Relaxed structures: R32 Ni3S2(10-11) on Fm-3m CaF2(111)

5 cells of Ni3S2(10-11) on 6 of CaF2(111), with [1-10-1] along [10-1]; the film is strained by −0.8% and −4.6% in the plane and +3.0% along its normal. The learned potential PET-MAD placed the film on the substrate, for up to three pairs of terminations. DFT then relaxed up to 6 Å on each side of the interface, with the rest of the substrate held and the rest of the film rigid, and the same atoms of each slab alone.

The interface (36 Ca, 72 F, 45 Ni and 30 S atoms), relaxed in r2SCAN+rVV10:
183
Lattice="3.8374 0 0 0 19.9395 0 0 0 43.2" pbc="T T F"
F 0.004 0.002 6.534
F 1.923 3.325 6.534
F 0.004 6.649 6.534
F 1.923 9.972 6.534
F 0.004 13.295 6.534
F 1.923 16.618 6.534
Ca 1.921 1.106 7.343
Ca 0.002 4.429 7.343
Ca 1.921 7.752 7.343
Ca 0.002 11.076 7.343
Ca 1.921 14.399 7.343
Ca 0.002 17.722 7.343
F 0.004 2.216 8.133
F 1.923 5.539 8.133
F 0.004 8.862 8.133
F 1.923 12.185 8.133
F 0.004 15.509 8.133
F 1.923 18.832 8.133
F 1.919 1.107 9.675
F 0 4.431 9.675
F 1.919 7.754 9.675
F 0 11.077 9.675
F 1.919 14.4 9.675
F 0 17.724 9.675
Ca 3.834 2.215 10.459
Ca 1.915 5.538 10.459
Ca 3.834 8.861 10.459
Ca 1.915 12.185 10.459
Ca 3.834 15.508 10.459
Ca 1.915 18.831 10.459
F 0 -0.002 11.248
F 1.919 3.322 11.248
F 0 6.645 11.248
F 1.919 9.968 11.248
F 0 13.291 11.248
F 1.919 16.615 11.248
F 0 2.216 12.819
F 1.919 5.539 12.819
F 0 8.862 12.819
F 1.919 12.185 12.819
F 0 15.508 12.819
F 1.919 18.832 12.819
Ca 0 0 13.602
Ca 1.919 3.323 13.602
Ca 0 6.646 13.602
Ca 1.919 9.97 13.602
Ca 0 13.293 13.602
Ca 1.919 16.616 13.602
F 1.919 1.108 14.385
F 0 4.431 14.385
F 1.919 7.754 14.385
F 0 11.077 14.385
F 1.919 14.401 14.385
F 0 17.724 14.385
F 0 0 15.952
F 1.919 3.323 15.952
F 0 6.646 15.952
F 1.919 9.97 15.952
F 0 13.293 15.952
F 1.919 16.616 15.952
Ca 1.919 1.108 16.735
Ca 0 4.431 16.735
Ca 1.919 7.754 16.735
Ca 0 11.077 16.735
Ca 1.919 14.401 16.735
Ca 0 17.724 16.735
F 0 2.216 17.519
F 1.919 5.539 17.519
F 0 8.862 17.519
F 1.919 12.185 17.519
F 0 15.508 17.519
F 1.919 18.832 17.519
F 1.921 1.08 19.101
F 0.006 4.396 19.078
F 1.922 7.748 19.057
F 0.005 11.103 19.065
F 1.922 14.439 19.098
F 0.002 17.712 19.118
Ca 1.924 5.527 19.837
Ca 0.004 8.859 19.817
Ca 1.925 12.194 19.842
Ca 0.007 2.197 19.884
Ca 0.003 15.508 19.903
Ca 1.919 18.832 19.911
F 0.003 6.634 20.581
F 1.926 9.979 20.575
F 0.005 13.309 20.648
F 1.932 3.295 20.659
F 3.835 19.914 20.715
F 1.923 16.625 20.759
F 1.917 5.548 22.128
F 0.016 8.854 22.092
F 1.926 12.184 22.145
F 0.029 2.175 22.241
F 0.013 15.434 22.311
F 1.915 18.896 22.313
Ca 0.023 6.672 22.899
Ca 1.914 9.945 22.882
Ca 1.912 3.386 22.982
Ca 0.028 13.196 22.992
Ca 0.011 0.016 23.091
Ca 1.904 16.604 23.076
F 3.802 4.495 23.641
F 1.97 7.767 23.597
F 3.804 11.004 23.616
F 3.797 17.703 23.767
F 2.019 1.258 23.991
F 1.996 14.155 23.985
S 1.012 3.726 26.237
Ni 1.855 1.718 26.278
S 0.949 7.708 26.295
S 1.019 11.694 26.253
Ni 1.853 13.743 26.265
S 0.956 15.742 26.265
S 0.955 19.649 26.289
Ni 1.811 5.729 26.404
Ni 1.808 9.695 26.419
Ni 1.826 17.697 26.407
Ni 2.932 3.768 27.281
Ni 2.926 11.756 27.281
Ni 2.894 15.75 27.31
Ni 2.886 19.719 27.327
Ni 2.883 7.758 27.352
S 2.883 1.742 28.323
S 2.86 13.705 28.309
Ni 0.975 2.768 28.379
S 2.868 5.717 28.373
Ni 0.932 6.769 28.449
S 2.894 9.733 28.378
Ni 0.963 10.787 28.434
Ni 0.945 14.734 28.388
S 2.866 17.693 28.388
Ni 0.931 18.74 28.45
Ni 1.961 1.761 30.402
S 1 3.738 30.397
Ni 1.951 5.738 30.419
S 1.003 7.743 30.419
Ni 1.959 9.739 30.417
S 1.002 11.738 30.418
Ni 1.957 13.724 30.4
S 0.998 15.702 30.399
Ni 1.948 17.706 30.421
S 1.002 19.713 30.422
Ni 2.938 3.772 31.461
Ni 2.938 7.76 31.461
Ni 2.938 11.748 31.461
Ni 2.938 15.736 31.461
Ni 2.938 19.724 31.461
S 2.924 1.721 32.484
Ni 1.002 2.742 32.524
S 2.924 5.709 32.484
Ni 1.002 6.73 32.524
S 2.924 9.697 32.484
Ni 1.002 10.718 32.524
S 2.924 13.685 32.484
Ni 1.002 14.706 32.524
S 2.924 17.673 32.484
Ni 1.002 18.694 32.524
Ni 2.035 1.695 34.511
S 1.036 3.696 34.536
Ni 2.035 5.683 34.511
S 1.036 7.684 34.536
Ni 2.035 9.671 34.511
S 1.036 11.672 34.536
Ni 2.035 13.659 34.511
S 1.036 15.66 34.536
Ni 2.035 17.646 34.511
S 1.036 19.648 34.536
Ni 2.953 3.724 35.615
Ni 2.953 7.712 35.615
Ni 2.953 11.7 35.615
Ni 2.953 15.688 35.615
Ni 2.953 19.676 35.615
Ni 0.988 2.6 36.533
Ni 0.988 6.588 36.533
Ni 0.988 10.576 36.533
Ni 0.988 14.564 36.533
Ni 0.988 18.552 36.533
S 2.905 1.692 36.657
S 2.905 5.68 36.657
S 2.905 9.668 36.657
S 2.905 13.656 36.657
S 2.905 17.644 36.657

The strained slab of R32 Ni3S2(10-11) alone (45 Ni and 30 S atoms), relaxed in r2SCAN+rVV10:
75
Lattice="3.8374 0 0 0 19.9395 0 0 0 24" pbc="T T F"
S 1.003 3.682 6.792
S 1.003 7.67 6.792
S 1.003 11.658 6.792
S 1.003 15.646 6.792
S 1.003 19.634 6.792
Ni 1.827 1.694 6.949
Ni 1.827 5.681 6.949
Ni 1.827 9.669 6.949
Ni 1.827 13.657 6.949
Ni 1.827 17.645 6.949
Ni 2.927 3.734 7.862
Ni 2.927 7.722 7.862
Ni 2.927 11.71 7.862
Ni 2.927 15.698 7.862
Ni 2.927 19.686 7.862
S 2.901 1.705 8.918
S 2.901 5.693 8.918
S 2.901 9.681 8.918
S 2.901 13.669 8.918
S 2.901 17.657 8.918
Ni 0.971 2.755 8.983
Ni 0.971 6.743 8.983
Ni 0.971 10.731 8.983
Ni 0.971 14.719 8.983
Ni 0.971 18.707 8.983
Ni 1.985 1.719 10.973
S 1.029 3.713 10.972
Ni 1.985 5.707 10.973
S 1.029 7.701 10.972
Ni 1.985 9.694 10.973
S 1.029 11.689 10.972
Ni 1.985 13.682 10.973
S 1.029 15.677 10.972
Ni 1.985 17.67 10.973
S 1.029 19.665 10.972
Ni 2.967 3.728 12.022
Ni 2.967 7.716 12.022
Ni 2.967 11.704 12.022
Ni 2.967 15.692 12.022
Ni 2.967 19.68 12.022
S 2.953 1.677 13.045
S 2.953 5.665 13.045
S 2.953 9.652 13.045
S 2.953 13.64 13.045
S 2.953 17.628 13.045
Ni 1.031 2.698 13.085
Ni 1.031 6.686 13.085
Ni 1.031 10.674 13.085
Ni 1.031 14.662 13.085
Ni 1.031 18.649 13.085
Ni 2.064 1.65 15.073
S 1.065 3.651 15.097
Ni 2.064 5.638 15.073
S 1.065 7.639 15.097
Ni 2.064 9.626 15.073
S 1.065 11.627 15.097
Ni 2.064 13.614 15.073
S 1.065 15.615 15.097
Ni 2.064 17.602 15.073
S 1.065 19.603 15.097
Ni 2.981 3.68 16.177
Ni 2.981 7.668 16.177
Ni 2.981 11.656 16.177
Ni 2.981 15.644 16.177
Ni 2.981 19.631 16.177
Ni 1.017 2.556 17.094
Ni 1.017 6.543 17.094
Ni 1.017 10.531 17.094
Ni 1.017 14.519 17.094
Ni 1.017 18.507 17.094
S 2.934 1.648 17.218
S 2.934 5.636 17.218
S 2.934 9.624 17.218
S 2.934 13.611 17.218
S 2.934 17.599 17.218
